Relaxed structures: Cs2TlSb

In Cs2TlSb, one Sb atom in 9 was replaced by Si, As or Te. All runs used one cell of 36 atoms, in which the atoms and the lattice relaxed.

Cs2TlSb (Imm2), relaxed in PBEsol (our DFT code):
{"group": "Imm2", "cell": {"a": 4.596, "b": 6.268, "c": 12.003}, "sites": [["Cs", "2a", 0, 0, 0.9939], ["Cs", "2b", 0, 0.5, 0.8082], ["Sb", "2b", 0, 0.5, 0.237], ["Tl", "2a", 0, 0, 0.5803]]}

Cs2TlSb (Imm2), relaxed in M06-SX (VASP):
{"group": "Imm2", "cell": {"a": 4.672, "b": 6.394, "c": 12.167}, "sites": [["Cs", "2a", 0, 0, 0.9977], ["Cs", "2b", 0, 0.5, 0.8051], ["Sb", "2b", 0, 0.5, 0.2362], ["Tl", "2a", 0, 0, 0.5804]]}

Si substituting for Sb in Cs2TlSb (Imm2), 1 in 9, relaxed in r2SCAN (our DFT code):
{"group": "Imm2", "cell": {"a": 13.975, "b": 19.136, "c": 12.248}, "sites": [["Cs", "2a", 0, 0, 0.9937], ["Cs", "2b", 0, 0.5, 0.8139], ["Cs", "4c", 0.1671, 0.5, 0.4896], ["Cs", "4c", 0.1688, 0, 0.3118], ["Cs", "4d", 0, 0.1661, 0.803], ["Cs", "4d", 0, 0.3295, 0.9908], ["Cs", "8e", 0.1661, 0.3326, 0.3077], ["Cs", "8e", 0.1704, 0.1656, 0.4964], ["Sb", "4c", 0.1673, 0, 0.7309], ["Sb", "4d", 0, 0.1653, 0.2383], ["Sb", "8e", 0.1665, 0.3337, 0.7325], ["Si", "2b", 0, 0.5, 0.2307], ["Tl", "2a", 0, 0, 0.5774], ["Tl", "4c", 0.152, 0.5, 0.0986], ["Tl", "4d", 0, 0.3372, 0.5791], ["Tl", "8e", 0.1648, 0.1646, 0.0821]]}

Si substituting for Sb in Cs2TlSb (Imm2), 1 in 9, relaxed in PBEsol (our DFT code):
{"group": "Imm2", "cell": {"a": 13.808, "b": 18.854, "c": 11.846}, "sites": [["Cs", "2a", 0, 0, 0.1865], ["Cs", "2b", 0, 0.5, 0.0065], ["Cs", "4c", 0.1666, 0, 0.5099], ["Cs", "4c", 0.1694, 0.5, 0.6879], ["Cs", "4d", 0, 0.1704, 0.0086], ["Cs", "4d", 0, 0.3339, 0.1976], ["Cs", "8e", 0.1663, 0.1675, 0.6919], ["Cs", "8e", 0.1707, 0.3344, 0.5036], ["Sb", "4c", 0.167, 0.5, 0.2675], ["Sb", "4d", 0, 0.335, 0.7587], ["Sb", "8e", 0.1665, 0.1662, 0.2658], ["Si", "2a", 0, 0, 0.7649], ["Tl", "2b", 0, 0.5, 0.4267], ["Tl", "4c", 0.1523, 0, 0.9026], ["Tl", "4d", 0, 0.1632, 0.4241], ["Tl", "8e", 0.1644, 0.3355, 0.9205]]}

As substituting for Sb in Cs2TlSb (Imm2), 1 in 9, relaxed in r2SCAN (our DFT code):
{"group": "Imm2", "cell": {"a": 13.871, "b": 19.048, "c": 12.383}, "sites": [["As", "2a", 0, 0, 0.7555], ["Cs", "2a", 0, 0, 0.1965], ["Cs", "2b", 0, 0.5, 0.0061], ["Cs", "4c", 0.164, 0, 0.5118], ["Cs", "4c", 0.17, 0.5, 0.6884], ["Cs", "4d", 0, 0.1682, 0.01], ["Cs", "4d", 0, 0.3351, 0.1936], ["Cs", "8e", 0.1631, 0.1661, 0.6932], ["Cs", "8e", 0.1685, 0.3334, 0.5047], ["Sb", "4c", 0.1694, 0.5, 0.2683], ["Sb", "4d", 0, 0.3348, 0.7644], ["Sb", "8e", 0.1668, 0.1676, 0.2655], ["Tl", "2b", 0, 0.5, 0.4198], ["Tl", "4c", 0.1498, 0, 0.9071], ["Tl", "4d", 0, 0.1669, 0.4177], ["Tl", "8e", 0.1663, 0.3341, 0.9178]]}

As substituting for Sb in Cs2TlSb (Imm2), 1 in 9, relaxed in PBEsol (our DFT code):
{"group": "Imm2", "cell": {"a": 13.691, "b": 18.777, "c": 11.997}, "sites": [["As", "2b", 0, 0.5, 0.2471], ["Cs", "2a", 0, 0, 0.9942], ["Cs", "2b", 0, 0.5, 0.8032], ["Cs", "4c", 0.1639, 0.5, 0.4882], ["Cs", "4c", 0.1708, 0, 0.3119], ["Cs", "4d", 0, 0.165, 0.8065], ["Cs", "4d", 0, 0.3322, 0.9902], ["Cs", "8e", 0.1632, 0.3337, 0.3068], ["Cs", "8e", 0.1685, 0.1666, 0.4954], ["Sb", "4c", 0.1692, 0, 0.7339], ["Sb", "4d", 0, 0.1648, 0.2381], ["Sb", "8e", 0.1668, 0.3323, 0.7366], ["Tl", "2a", 0, 0, 0.5774], ["Tl", "4c", 0.1505, 0.5, 0.091], ["Tl", "4d", 0, 0.3328, 0.5797], ["Tl", "8e", 0.1662, 0.1659, 0.0796]]}

As substituting for Sb in Cs2TlSb (Imm2), 1 in 9, relaxed in M06-SX (VASP):
{"group": "Imm2", "cell": {"a": 13.908, "b": 19.156, "c": 12.161}, "sites": [["As", "2a", 0, 0, 0.7552], ["Cs", "2a", 0, 0, 0.2002], ["Cs", "2b", 0, 0.5, 0.0026], ["Cs", "4c", 0.1644, 0, 0.5074], ["Cs", "4c", 0.1718, 0.5, 0.6901], ["Cs", "4d", 0, 0.1684, 0.0059], ["Cs", "4d", 0, 0.3352, 0.1967], ["Cs", "8e", 0.1626, 0.1661, 0.6962], ["Cs", "8e", 0.1688, 0.3334, 0.5009], ["Sb", "4c", 0.1697, 0.5, 0.2673], ["Sb", "4d", 0, 0.3356, 0.7627], ["Sb", "8e", 0.1668, 0.1678, 0.2641], ["Tl", "2b", 0, 0.5, 0.4223], ["Tl", "4c", 0.1497, 0, 0.9098], ["Tl", "4d", 0, 0.1675, 0.42], ["Tl", "8e", 0.1663, 0.3344, 0.9201]]}

Te substituting for Sb in Cs2TlSb (Imm2), 1 in 9, relaxed in r2SCAN (our DFT code):
{"group": "Imm2", "cell": {"a": 13.993, "b": 19.109, "c": 12.259}, "sites": [["Cs", "2a", 0, 0, 0.9943], ["Cs", "2b", 0, 0.5, 0.8083], ["Cs", "4c", 0.1647, 0, 0.3082], ["Cs", "4c", 0.1666, 0.5, 0.4981], ["Cs", "4d", 0, 0.1679, 0.8099], ["Cs", "4d", 0, 0.335, 0.9996], ["Cs", "8e", 0.1632, 0.1701, 0.4962], ["Cs", "8e", 0.1673, 0.3343, 0.3059], ["Sb", "4c", 0.1659, 0, 0.732], ["Sb", "4d", 0, 0.1685, 0.2323], ["Sb", "8e", 0.1668, 0.3333, 0.737], ["Te", "2b", 0, 0.5, 0.2363], ["Tl", "2a", 0, 0, 0.5761], ["Tl", "4c", 0.175, 0.5, 0.0752], ["Tl", "4d", 0, 0.3377, 0.5842], ["Tl", "8e", 0.168, 0.1649, 0.081]]}

Te substituting for Sb in Cs2TlSb (Imm2), 1 in 9, relaxed in PBEsol (our DFT code):
{"group": "Imm2", "cell": {"a": 13.795, "b": 18.821, "c": 11.869}, "sites": [["Cs", "2a", 0, 0, 0.9948], ["Cs", "2b", 0, 0.5, 0.8069], ["Cs", "4c", 0.1645, 0, 0.3077], ["Cs", "4c", 0.1665, 0.5, 0.4989], ["Cs", "4d", 0, 0.1678, 0.8103], ["Cs", "4d", 0, 0.3353, 0.9999], ["Cs", "8e", 0.1631, 0.1698, 0.4968], ["Cs", "8e", 0.1671, 0.3343, 0.3061], ["Sb", "4c", 0.1664, 0, 0.7344], ["Sb", "4d", 0, 0.1685, 0.2341], ["Sb", "8e", 0.1669, 0.3336, 0.7395], ["Te", "2b", 0, 0.5, 0.2369], ["Tl", "2a", 0, 0, 0.5742], ["Tl", "4c", 0.1736, 0.5, 0.0717], ["Tl", "4d", 0, 0.3369, 0.5822], ["Tl", "8e", 0.1682, 0.1655, 0.0784]]}
